Relaxed structures from a DFT study of the Σ3 (110) twist grain boundary in fluorite CoSi2

They can include metastable forms and reference structures, such as a clean host or a free molecule. Learned potentials proposed many of the starting structures, and made any amorphous part.

One form of the boundary (45 Co and 90 Si atoms), relaxed in r2SCAN:
135
Lattice="6.5102 0 0.0018 0 9.2068 -0.0031 -1.09 -1.4076 28.3924" pbc="T T T"
Co 4.883 -0.001 0.914
Si 4.892 2.305 0.93
Co 0.555 3.072 0.94
Si 2.724 3.836 0.932
Si 0.534 5.373 0.948
Si 4.872 6.903 0.94
Si 0.541 0.77 0.958
Co 2.7 6.141 0.957
Si 2.709 8.442 0.958
Si 3.795 0.773 2.775
Si 1.633 2.316 2.827
Co 3.814 3.074 2.814
Si 5.988 3.83 2.823
Si 3.769 5.381 2.841
Co 5.944 6.13 2.832
Si 1.616 6.895 2.832
Si 5.968 8.431 2.791
Co 1.622 0.004 2.856
Co 4.863 -0.035 4.634
Si 4.912 2.283 4.649
Si 0.541 0.783 4.717
Co 0.572 3.094 4.747
Si 2.776 3.816 4.693
Si 0.473 5.418 4.721
Si 4.848 6.884 4.711
Si 2.666 8.439 4.722
Co 2.663 6.118 4.77
Si 3.729 0.718 6.398
Si 5.962 3.955 6.476
Si 1.548 6.992 6.463
Si 1.701 2.506 6.582
Co 3.973 2.96 6.597
Si 3.736 5.28 6.615
Si 5.871 8.574 6.551
Co 1.542 0.113 6.738
Co 5.843 6.243 6.685
Co 4.799 0.715 8.403
Co 2.587 3.793 8.456
Si 0.48 4.754 8.523
Co 0.719 7.075 8.544
Si 2.617 1.462 8.585
Si 4.958 7.529 8.555
Si 0.474 0.11 8.741
Si 4.804 3.044 8.676
Si 2.707 6.078 8.661
Si 3.797 0.044 10.421
Si 5.923 1.598 10.415
Si 1.592 3.15 10.427
Co 5.917 3.919 10.371
Si 3.728 4.614 10.416
Si 6.033 6.219 10.446
Co 3.829 6.939 10.389
Co 1.61 0.862 10.504
Si 1.66 7.751 10.491
Co 4.879 0.827 12.279
Si 2.717 1.604 12.346
Si 4.878 3.142 12.316
Co 2.691 3.901 12.307
Si 0.518 4.65 12.298
Si 2.731 6.2 12.307
Co 0.561 6.958 12.328
Si 4.892 7.722 12.304
Si 0.535 0.05 12.358
Si 3.795 0.06 14.174
Co 1.62 0.827 14.216
Si 5.957 1.59 14.187
Si 1.627 3.13 14.208
Co -0.541 3.895 14.196
Si 3.801 4.659 14.184
Si -0.529 6.199 14.205
Co 3.808 6.963 14.177
Si 1.634 7.729 14.218
Si 2.711 6.186 16.046
Si 4.893 7.74 16.034
Si 0.536 0.068 16.088
Co 4.867 0.831 16.065
Si 2.697 1.59 16.085
Si 4.91 3.139 16.094
Co 2.737 3.889 16.085
Si 0.55 4.648 16.077
Co 0.549 6.963 16.113
Si 3.768 0.039 17.901
Si -0.605 1.571 17.946
Co 3.818 6.928 17.888
Co 1.599 0.851 18.004
Si 1.7 3.175 17.976
Co -0.489 3.871 18.021
Si 3.836 4.64 17.965
Si -0.495 6.192 17.977
Si 1.631 7.745 17.971
Si 2.721 1.711 19.731
Si 0.624 4.746 19.716
Si 4.954 7.68 19.652
Si 0.47 0.261 19.837
Co 4.709 0.715 19.848
Si 2.811 6.327 19.807
Si 4.948 3.035 19.869
Co 2.841 3.997 19.936
Co 0.63 7.074 19.99
Co -0.415 1.546 21.707
Co 3.886 7.677 21.654
Si -0.443 -0.784 21.841
Si 1.693 2.509 21.777
Co 1.455 4.83 21.795
Si 3.727 5.283 21.81
Si 3.88 0.798 21.929
Si -0.534 3.834 21.916
Si 1.699 7.072 21.994
Co 2.765 1.672 23.622
Co 4.856 4.696 23.646
Si 2.763 -0.65 23.67
Si 0.581 0.906 23.682
Si 4.955 2.372 23.671
Si 2.652 3.974 23.699
Si 0.516 5.506 23.743
Si 4.887 7.006 23.676
Co 0.565 7.825 23.758
Co 3.806 7.785 25.536
Si -0.539 -0.641 25.601
Si 3.812 0.895 25.56
Co -0.516 1.66 25.56
Si 1.659 2.409 25.551
Si -0.56 3.96 25.569
Co 1.614 4.716 25.578
Si 3.795 5.474 25.565
Si 1.634 7.017 25.617
Si 2.719 -0.653 27.434
Co 2.729 1.649 27.435
Si 4.894 2.416 27.444
Si 4.887 7.02 27.434
Si 0.556 0.887 27.452
Si 2.704 3.954 27.46
Co 4.874 4.718 27.452
Si 0.536 5.484 27.462
Co 0.545 7.791 27.478

One form of the boundary (45 Co and 90 Si atoms), relaxed in r2SCAN:
135
Lattice="6.5102 0 -0.0003 0 9.2068 -0.005 1.1115 1.6476 28.3918" pbc="T T T"
Si 3.794 0.773 0.949
Co 5.969 1.536 0.918
Si 1.635 2.297 0.944
Si 5.973 3.839 0.925
Co 1.638 4.599 0.949
Si 3.803 5.372 0.943
Co 3.786 7.677 0.944
Si 5.956 8.439 0.946
Si 1.624 6.902 0.958
Si 0.546 0.755 2.789
Si 4.877 2.308 2.778
Si 2.721 3.843 2.827
Co 4.903 4.608 2.815
Si 0.565 5.363 2.828
Si 4.854 6.916 2.836
Co 0.52 7.664 2.835
Si 2.707 8.423 2.83
Co 2.707 1.531 2.851
Co 5.951 1.495 4.632
Si 6.004 3.812 4.647
Si 3.754 0.762 4.717
Si 1.63 2.314 4.715
Co 1.665 4.624 4.749
Si 3.867 5.345 4.694
Si 1.562 6.95 4.721
Si 5.936 8.413 4.717
Co 3.753 7.646 4.77
Si 4.819 2.245 6.398
Si 0.453 0.893 6.546
Si 0.544 5.485 6.476
Si 2.639 8.521 6.463
Si 2.794 4.037 6.585
Co 5.068 4.487 6.597
Si 4.828 6.809 6.613
Co 2.633 1.643 6.734
Co 0.427 7.77 6.69
Co 5.896 2.241 8.399
Co 3.682 5.317 8.457
Si 1.577 6.28 8.523
Co 1.816 8.598 8.549
Si 3.713 2.987 8.584
Si 6.056 9.056 8.556
Si 1.57 1.633 8.74
Si 5.899 4.569 8.677
Si 3.805 7.603 8.663
Si 4.894 1.569 10.419
Si 0.51 3.122 10.414
Si 2.688 4.674 10.428
Co 0.504 5.443 10.371
Si 4.825 6.139 10.416
Si 0.62 7.743 10.448
Co 4.927 8.464 10.39
Co 2.708 2.386 10.503
Si 2.757 9.275 10.493
Co 5.976 2.352 12.278
Si 3.813 3.128 12.346
Si 5.975 4.666 12.316
Co 3.788 5.425 12.307
Si 1.615 6.175 12.299
Si 3.828 7.724 12.308
Co 1.658 8.483 12.329
Si 5.989 9.247 12.305
Si 1.632 1.575 12.357
Si 4.891 1.585 14.173
Co 2.716 2.352 14.215
Si 7.053 3.115 14.187
Si 2.723 4.655 14.208
Co 7.065 5.419 14.196
Si 4.897 6.184 14.185
Si 0.567 7.724 14.206
Co 4.905 8.487 14.178
Si 2.73 9.254 14.22
Si 3.807 7.711 16.047
Si 5.989 9.264 16.036
Si 1.632 1.592 16.087
Co 5.962 2.356 16.063
Si 3.793 3.115 16.085
Si 6.006 4.664 16.094
Co 3.832 5.414 16.085
Si 1.645 6.173 16.077
Co 1.645 8.487 16.114
Si 4.863 1.564 17.9
Si 7.001 3.096 17.945
Co 4.913 8.453 17.89
Co 2.694 2.375 18.003
Si 2.796 4.7 17.976
Co 7.117 5.396 18.022
Si 4.932 6.165 17.965
Si 7.111 7.717 17.979
Si 2.726 9.27 17.974
Si 3.816 3.236 19.73
Si 1.722 6.27 19.716
Si 6.05 9.206 19.653
Si 1.565 1.783 19.837
Co 5.805 2.241 19.844
Si 3.907 7.852 19.809
Si 6.044 4.559 19.869
Co 3.938 5.522 19.936
Co 1.725 8.598 19.994
Co 7.194 3.069 21.702
Co 4.987 9.196 21.658
Si 2.792 4.03 21.779
Co 2.553 6.352 21.796
Si 4.826 6.802 21.808
Si 7.168 9.946 21.847
Si 4.981 2.318 21.929
Si 7.077 5.354 21.917
Si 2.801 8.594 21.994
Co 3.868 3.193 23.623
Co 5.956 6.215 23.644
Si 1.684 2.426 23.675
Si 6.059 3.889 23.671
Si 3.753 5.494 23.698
Si 1.617 7.027 23.746
Si 5.99 8.525 23.678
Si 3.867 10.077 23.676
Co 1.67 9.344 23.761
Co 4.914 9.308 25.541
Si 4.913 2.416 25.563
Co 7.101 3.175 25.557
Si 2.766 3.923 25.557
Si 7.055 5.476 25.564
Co 2.717 6.231 25.578
Si 4.899 6.996 25.566
Si 2.744 8.531 25.615
Si 7.074 10.084 25.604
Si 1.665 2.4 27.447
Co 3.835 3.162 27.448
Si 5.997 3.937 27.435
Si 3.817 5.467 27.449
Co 5.982 6.24 27.444
Si 5.986 8.542 27.449
Si 3.827 10.066 27.444
Si 1.647 7 27.467
Co 1.652 9.303 27.474

One form of the boundary (90 Co and 180 Si atoms), relaxed in r2SCAN:
270
Lattice="13.0204 0 -0.0015 0 9.2068 -0.0025 -1.0665 4.6085 28.3944" pbc="T T T"
Si 10.29 0.789 0.901
Si 8.127 2.303 0.943
Co 3.787 3.057 0.944
Co 10.293 3.086 0.934
Si 12.472 3.841 0.93
Si 3.804 5.359 0.948
Si 10.307 5.383 0.944
Co 5.974 6.127 0.933
Co 12.483 6.146 0.944
Si 8.146 6.901 0.949
Si 5.968 8.433 0.927
Si 12.479 8.445 0.917
Si 3.811 0.756 0.95
Si 1.614 2.302 0.952
Si 5.96 3.823 0.951
Si 1.645 6.893 0.956
Co 1.637 9.199 0.958
Co 8.138 9.204 0.952
Si 7.075 0.732 2.849
Si 0.559 0.784 2.809
Si 4.853 2.288 2.837
Si 11.358 2.352 2.829
Co 7.036 3.027 2.84
Co 0.513 3.085 2.836
Si 2.711 3.804 2.826
Si 9.21 3.826 2.808
Si 7.062 5.337 2.789
Si 0.53 5.378 2.827
Si 4.895 6.885 2.802
Si 11.391 6.933 2.783
Si 2.725 8.44 2.823
Si 9.22 8.452 2.818
Co 4.903 9.186 2.829
Co 11.375 9.26 2.765
Co 2.726 6.112 2.852
Co 9.233 6.136 2.851
Si 10.324 0.811 4.641
Si 12.471 8.488 4.551
Si 1.567 2.343 4.705
Si 8.082 2.305 4.724
Si 5.932 3.771 4.71
Si 12.455 3.85 4.719
Si 3.773 5.338 4.725
Si 10.264 5.415 4.748
Co 5.994 6.063 4.679
Co 12.459 6.178 4.712
Si 1.676 6.896 4.665
Si 8.134 6.882 4.671
Si 5.976 8.391 4.665
Co 1.649 9.221 4.726
Si 3.843 9.922 4.708
Co 3.754 3.023 4.768
Co 10.248 3.113 4.766
Co 8.168 9.147 4.804
Si 4.798 6.81 6.412
Co 11.518 9.216 6.44
Si 0.522 10.122 6.449
Si 2.651 3.911 6.47
Si 9.146 3.889 6.492
Si 11.248 6.924 6.485
Co 0.539 7.757 6.501
Si 7.026 10.066 6.487
Si 4.818 2.187 6.617
Si 11.333 2.263 6.606
Si 0.433 5.418 6.591
Si 6.982 5.472 6.615
Co 5.045 9.057 6.608
Co 0.436 3.148 6.691
Co 6.938 3.146 6.674
Co 2.618 6.232 6.716
Si 2.722 8.678 6.673
Si 9.327 8.718 6.657
Co 5.956 6.824 8.369
Si 1.588 1.649 8.513
Si 8.097 1.63 8.525
Co 1.808 3.972 8.549
Co 8.28 3.976 8.544
Co 12.364 6.691 8.477
Co 3.693 9.901 8.471
Co 10.237 9.926 8.455
Si 6.013 4.411 8.572
Si 12.535 4.363 8.574
Si 3.768 7.557 8.597
Si 12.444 9.021 8.571
Si 3.794 2.977 8.673
Si 10.291 2.999 8.677
Si 1.565 6.224 8.737
Si 8.151 6.234 8.668
Si 10.251 7.625 8.659
Si 5.916 9.149 8.678
Co 0.499 9.966 10.319
Si 0.612 3.078 10.439
Co 4.912 3.825 10.41
Co 11.419 3.784 10.431
Si 4.912 6.134 10.412
Si 0.498 7.654 10.442
Si 7.027 7.668 10.412
Si 2.692 9.236 10.423
Si 9.211 9.241 10.428
Co 7.029 10.001 10.376
Si 4.834 10.708 10.424
Si 11.348 10.683 10.412
Si 7.111 3.097 10.451
Si 2.746 4.634 10.494
Si 9.251 4.618 10.49
Si 11.394 6.092 10.473
Co 9.216 6.93 10.499
Co 2.717 6.951 10.488
Si 3.825 3.077 12.326
Si 10.332 3.068 12.343
Co 1.649 3.821 12.324
Co 8.159 3.828 12.328
Si 5.98 4.597 12.32
Si 12.492 4.587 12.328
Si 1.628 6.127 12.345
Co 5.972 6.912 12.289
Co 12.479 6.901 12.312
Si 3.815 7.69 12.338
Si 10.322 7.684 12.341
Si 5.967 9.222 12.302
Si 12.479 9.214 12.288
Co 3.782 9.985 12.303
Co 10.299 9.977 12.306
Si 1.602 10.724 12.277
Si 8.124 10.731 12.309
Si 8.132 6.124 12.352
Si 0.56 3.065 14.208
Si 7.069 3.064 14.208
Co 4.908 3.841 14.209
Co 11.419 3.837 14.227
Si 2.734 4.601 14.202
Si 9.245 4.6 14.21
Si 4.903 6.141 14.194
Si 11.402 6.137 14.201
Co 2.725 6.904 14.198
Co 9.225 6.903 14.198
Si 0.549 7.671 14.195
Si 7.048 7.667 14.202
Si 2.705 9.208 14.186
Si 9.216 9.207 14.194
Co 0.532 9.971 14.169
Co 7.042 9.966 14.186
Si 4.882 10.744 14.187
Si 11.39 10.742 14.187
Si 3.819 7.683 16.043
Si 3.826 3.077 16.087
Si 10.349 3.084 16.118
Co 1.651 3.831 16.089
Co 8.169 3.822 16.093
Si -0.529 4.594 16.107
Si 5.983 4.586 16.094
Si 1.629 6.124 16.054
Si 8.136 6.118 16.057
Co -0.528 6.906 16.083
Co 5.979 6.895 16.106
Si 10.323 7.681 16.05
Si -0.541 9.221 16.067
Si 5.97 9.211 16.075
Co 3.791 9.98 16.067
Co 10.302 9.987 16.072
Si 1.618 10.74 16.053
Si 8.125 10.73 16.069
Co 2.734 6.878 17.897
Co 9.233 6.857 17.908
Si 0.556 7.715 17.923
Si 2.699 9.19 17.906
Si 9.205 9.173 17.901
Si 4.839 10.711 17.945
Si 0.602 3.125 17.984
Si 7.117 3.1 17.971
Co 4.922 3.806 18.02
Si 2.74 4.566 17.967
Si 9.258 4.571 17.973
Si 4.923 6.14 17.984
Si 11.452 6.154 17.954
Si 7.038 7.674 17.984
Co 0.532 10.023 17.965
Co 7.038 9.983 17.985
Si 11.339 10.73 17.957
Co 11.452 3.842 18.076
Si 6.035 4.658 19.718
Si 1.7 6.183 19.737
Si 3.799 7.573 19.728
Si 10.386 7.584 19.659
Si 1.659 10.808 19.718
Si 8.157 10.83 19.723
Si -0.493 4.787 19.824
Si 8.183 6.251 19.798
Si -0.584 9.445 19.822
Si 5.937 9.397 19.823
Co 10.143 9.836 19.846
Co 1.714 3.881 19.94
Co 8.257 3.906 19.924
Co -0.413 7.117 19.918
Co 3.67 9.832 19.852
Si 3.854 12.177 19.871
Si 10.363 12.158 19.882
Co 5.994 6.983 20.026
Si 2.624 5.089 21.739
Si 9.228 5.129 21.723
Co 9.332 7.576 21.68
Co 5.013 10.662 21.722
Co 11.514 10.66 21.704
Co 6.906 4.751 21.788
Si 4.969 8.336 21.781
Si 11.517 8.39 21.804
Si 0.617 11.545 21.79
Si 7.133 11.62 21.779
Si 4.924 3.741 21.909
Si 11.429 3.686 21.946
Co 11.412 6.05 21.895
Si 0.702 6.884 21.91
Si 2.805 9.919 21.904
Si 9.3 9.896 21.926
Co 0.433 4.592 21.955
Si 7.153 6.997 21.983
Co 3.782 4.661 23.592
Si 1.687 8.392 23.648
Co 1.702 10.695 23.63
Co 8.197 10.785 23.627
Si 8.108 3.886 23.688
Co 10.302 4.587 23.67
Si 5.974 5.416 23.73
Si 3.816 6.925 23.725
Si 10.274 6.911 23.73
Co -0.509 7.63 23.684
Co 5.957 7.745 23.717
Si 8.177 8.469 23.671
Si -0.505 9.957 23.677
Si 6.018 10.037 23.686
Si 3.869 11.503 23.672
Si 10.384 11.465 23.69
Si -0.521 5.32 23.845
Si 1.627 12.996 23.754
Co 2.717 7.671 25.545
Co 9.224 7.695 25.543
Si 4.875 13.076 25.547
Co 0.576 4.548 25.631
Co 7.047 4.622 25.566
Si 2.731 5.356 25.577
Si 9.225 5.368 25.572
Si 0.56 6.874 25.612
Si 7.055 6.922 25.593
Si 11.42 8.429 25.568
Si 4.888 8.471 25.607
Si 2.74 9.981 25.587
Si 9.24 10.003 25.569
Co 11.438 10.722 25.56
Co 4.915 10.781 25.555
Si 0.592 11.456 25.567
Si 7.098 11.52 25.558
Si 11.392 13.023 25.587
Co 3.812 4.603 27.444
Co 10.313 4.609 27.437
Si 3.805 6.906 27.446
Si 10.306 6.915 27.439
Si 8.147 8.448 27.447
Si 5.99 9.985 27.444
Si 10.336 11.506 27.444
Si 8.14 13.051 27.445
Si -0.528 5.362 27.479
Si 5.982 5.374 27.468
Co -0.533 7.662 27.452
Co 5.976 7.681 27.462
Si 1.644 8.424 27.452
Si -0.521 9.966 27.465
Co 1.657 10.722 27.462
Co 8.163 10.751 27.451
Si 3.823 11.505 27.453
Si 1.661 13.018 27.494

One form of the boundary (42 Co and 84 Si atoms), relaxed in r2SCAN:
126
Lattice="6.5102 0 0.0051 0 9.2068 0.0065 2.1163 -1.6524 26.5122" pbc="T T T"
Co 0 0 0
Si 4.339 3.829 0.008
Co 4.351 6.133 0.03
Si 4.362 8.457 0.015
Si 3.256 2.297 1.83
Co 3.233 -0.003 1.88
Si 5.417 0.756 1.881
Co 5.427 3.068 1.91
Si 1.079 3.849 1.851
Si 5.436 5.381 1.897
Co 1.105 6.15 1.886
Si 3.278 6.897 1.905
Si 1.061 8.448 1.889
Si 2.133 0.792 3.709
Co 2.189 3.109 3.69
Co 6.471 -0.021 3.808
Si 6.509 2.289 3.771
Si 4.384 3.839 3.779
Si 2.197 5.396 3.771
Co 4.384 6.161 3.832
Si 6.573 6.86 3.778
Si 4.271 8.463 3.758
Si 3.317 2.358 5.459
Si 5.499 5.286 5.524
Si 1.082 8.324 5.534
Si 5.344 0.566 5.645
Si 1.176 3.708 5.604
Co 3.07 0.114 5.658
Co 1.199 6.039 5.746
Si 3.308 6.999 5.674
Co 5.506 2.958 5.79
Co 2.24 2.361 7.46
Co 4.453 8.491 7.516
Si 4.422 1.617 7.642
Si 2.078 4.754 7.615
Co 6.32 5.213 7.61
Si 6.559 7.53 7.582
Si 2.235 0.033 7.737
Si 4.331 6.206 7.725
Si 6.565 2.971 7.799
Co 3.207 5.345 9.45
Co 1.12 8.367 9.43
Si 5.446 -0.072 9.488
Si 1.114 1.481 9.473
Si 3.24 3.034 9.479
Si 1.004 6.067 9.508
Si 3.309 7.67 9.476
Co 5.426 2.217 9.561
Si 5.377 4.534 9.552
Co 2.158 2.251 11.338
Si 2.159 -0.063 11.375
Si 4.32 1.474 11.405
Si 6.502 3.028 11.416
Si 2.145 4.563 11.365
Co 6.475 5.327 11.389
Si 4.306 6.085 11.368
Si 6.519 7.635 11.358
Co 4.345 8.384 11.367
Si 1.08 1.487 13.246
Si 3.243 3.018 13.232
Co 3.229 5.322 13.238
Si 3.237 7.625 13.245
Co 1.069 -0.817 13.256
Si 5.411 -0.052 13.267
Co 5.418 2.251 13.274
Si 5.404 4.555 13.279
Si 7.567 6.086 13.265
Co 4.302 -0.811 15.145
Si 4.341 1.488 15.144
Co 2.172 2.246 15.122
Si 6.502 3.01 15.147
Si 2.145 4.545 15.095
Si 4.327 6.099 15.107
Si 6.488 7.637 15.137
Si 2.129 -0.062 15.154
Co 6.489 5.322 15.174
Si 5.338 -0.097 17.036
Si 7.643 1.506 17.003
Si 3.271 3.039 16.959
Si 5.407 4.539 17.032
Co 3.221 5.356 16.95
Si 7.533 6.092 17.039
Si 3.201 7.645 17.023
Co 7.527 -0.794 17.081
Co 5.44 2.228 17.062
Si 2.082 4.602 18.713
Si 4.316 1.367 18.787
Si 6.412 7.54 18.774
Si 2.088 0.043 18.929
Co 2.328 2.36 18.902
Si 6.569 2.819 18.897
Si 4.225 5.956 18.87
Co 4.194 -0.918 18.996
Co 6.408 5.212 19.052
Co 3.141 4.615 20.722
Si 5.34 0.574 20.837
Co 7.449 1.534 20.766
Si 7.471 3.866 20.908
Si 3.303 7.007 20.866
Co 5.577 7.459 20.853
Si 7.565 -0.751 20.977
Si 3.148 2.287 20.988
Si 5.331 5.216 21.053
Si 2.074 0.713 22.734
Co 4.264 1.413 22.68
Si 6.45 2.177 22.741
Si 4.264 3.734 22.733
Si 2.139 5.284 22.741
Co 2.176 7.594 22.704
Si 4.377 -0.89 22.754
Co 6.458 4.465 22.822
Si 6.515 6.781 22.802
Si 7.586 -0.875 24.623
Si 5.369 0.676 24.607
Co 7.543 1.423 24.626
Si 3.212 2.192 24.615
Co 3.22 4.505 24.602
Si 3.23 6.817 24.631
Co 5.414 7.576 24.632
Si 7.569 3.724 24.66
Si 5.391 5.276 24.681
Si 4.285 -0.883 26.497
Si 8.618 0.651 26.515
Co 4.296 1.44 26.482
Si 4.309 3.744 26.504
Si 2.145 5.27 26.509

One form of the boundary (45 Co and 90 Si atoms), relaxed in r2SCAN:
135
Lattice="6.5102 0 0.0007 0 9.2068 0.0023 5.4233 -1.4255 28.3926" pbc="T T T"
Co 4.883 -0.001 0.912
Si 4.892 2.305 0.928
Co 0.555 3.072 0.938
Si 2.724 3.836 0.932
Si 0.534 5.373 0.946
Si 4.872 6.903 0.94
Si 0.541 0.77 0.958
Co 2.7 6.141 0.958
Si 2.709 8.442 0.959
Si 3.795 0.773 2.774
Si 1.633 2.316 2.825
Co 3.814 3.074 2.812
Si 5.988 3.83 2.821
Si 3.769 5.381 2.842
Co 5.944 6.13 2.833
Si 1.616 6.895 2.829
Si 5.967 8.431 2.792
Co 1.622 0.004 2.854
Co 4.863 -0.035 4.632
Si 4.912 2.283 4.646
Si 7.052 0.783 4.715
Co 7.082 3.094 4.748
Si 2.776 3.816 4.691
Si 6.983 5.418 4.722
Si 4.848 6.884 4.711
Si 2.665 8.439 4.722
Co 2.663 6.118 4.77
Si 3.729 0.718 6.396
Si 5.962 3.956 6.477
Si 1.549 6.992 6.463
Si 1.701 2.506 6.582
Co 3.973 2.96 6.595
Si 3.736 5.28 6.615
Si 5.871 8.574 6.551
Co 1.542 0.113 6.739
Co 5.843 6.243 6.685
Co 4.798 0.715 8.401
Co 2.586 3.793 8.456
Si 6.99 4.754 8.524
Co 7.229 7.075 8.543
Si 2.616 1.462 8.583
Si 4.958 7.528 8.555
Si 6.983 0.11 8.739
Si 4.804 3.044 8.674
Si 2.707 6.078 8.659
Si 3.796 0.044 10.419
Si 5.922 1.598 10.413
Si 8.101 3.149 10.426
Co 5.916 3.918 10.369
Si 3.727 4.614 10.416
Si 6.033 6.218 10.447
Co 3.829 6.939 10.389
Co 8.12 0.861 10.505
Si 8.169 7.75 10.489
Co 4.878 0.827 12.278
Si 2.716 1.603 12.346
Si 4.877 3.141 12.313
Co 2.69 3.9 12.305
Si 7.027 4.65 12.297
Si 2.73 6.199 12.307
Co 7.071 6.958 12.328
Si 4.891 7.722 12.305
Si 7.044 0.05 12.356
Si 3.793 0.06 14.173
Co 8.129 0.826 14.214
Si 5.956 1.59 14.186
Si 8.136 3.13 14.209
Co 5.968 3.894 14.197
Si 3.8 4.659 14.182
Si 5.98 6.199 14.205
Co 3.808 6.962 14.177
Si 8.143 7.729 14.219
Si 9.22 6.185 16.044
Si 4.892 7.739 16.034
Si 7.045 0.067 16.086
Co 4.866 0.831 16.063
Si 9.206 1.589 16.084
Si 4.909 3.139 16.094
Co 9.246 3.888 16.086
Si 7.059 4.647 16.078
Co 7.058 6.962 16.113
Si 3.767 0.038 17.899
Si 5.904 1.57 17.944
Co 3.817 6.927 17.886
Co 8.108 0.85 18.002
Si 8.209 3.175 17.975
Co 6.02 3.87 18.022
Si 3.835 4.639 17.965
Si 6.015 6.191 17.978
Si 8.14 7.745 17.971
Si 9.23 1.711 19.732
Si 7.133 4.745 19.716
Si 4.953 7.679 19.653
Si 6.978 0.26 19.835
Co 4.707 0.714 19.848
Si 9.32 6.326 19.807
Si 4.947 3.034 19.867
Co 9.35 3.996 19.935
Co 7.139 7.073 19.99
Co 6.094 1.545 21.705
Co 10.394 7.676 21.654
Si 6.065 -0.786 21.839
Si 8.201 2.508 21.776
Co 7.963 4.828 21.796
Si 10.235 5.282 21.809
Si 10.388 0.797 21.928
Si 5.974 3.833 21.914
Si 8.208 7.07 21.995
Co 9.273 1.671 23.623
Co 4.854 4.695 23.646
Si 9.271 -0.651 23.668
Si 7.089 0.904 23.679
Si 4.954 2.37 23.669
Si 9.16 3.972 23.7
Si 7.024 5.505 23.744
Si 4.885 7.005 23.676
Co 7.074 7.823 23.758
Si 8.167 2.407 25.549
Co 10.315 7.784 25.536
Si 5.969 -0.643 25.599
Si 10.32 0.893 25.561
Co 5.992 1.659 25.56
Si 5.948 3.958 25.569
Co 8.123 4.715 25.578
Si 10.303 5.472 25.566
Si 8.142 7.015 25.617
Si 9.228 -0.654 27.432
Co 9.237 1.648 27.434
Si 11.402 2.415 27.445
Si 11.395 7.019 27.433
Si 7.065 0.886 27.45
Si 9.212 3.953 27.458
Co 11.382 4.717 27.45
Si 7.044 5.483 27.462
Co 7.053 7.789 27.479
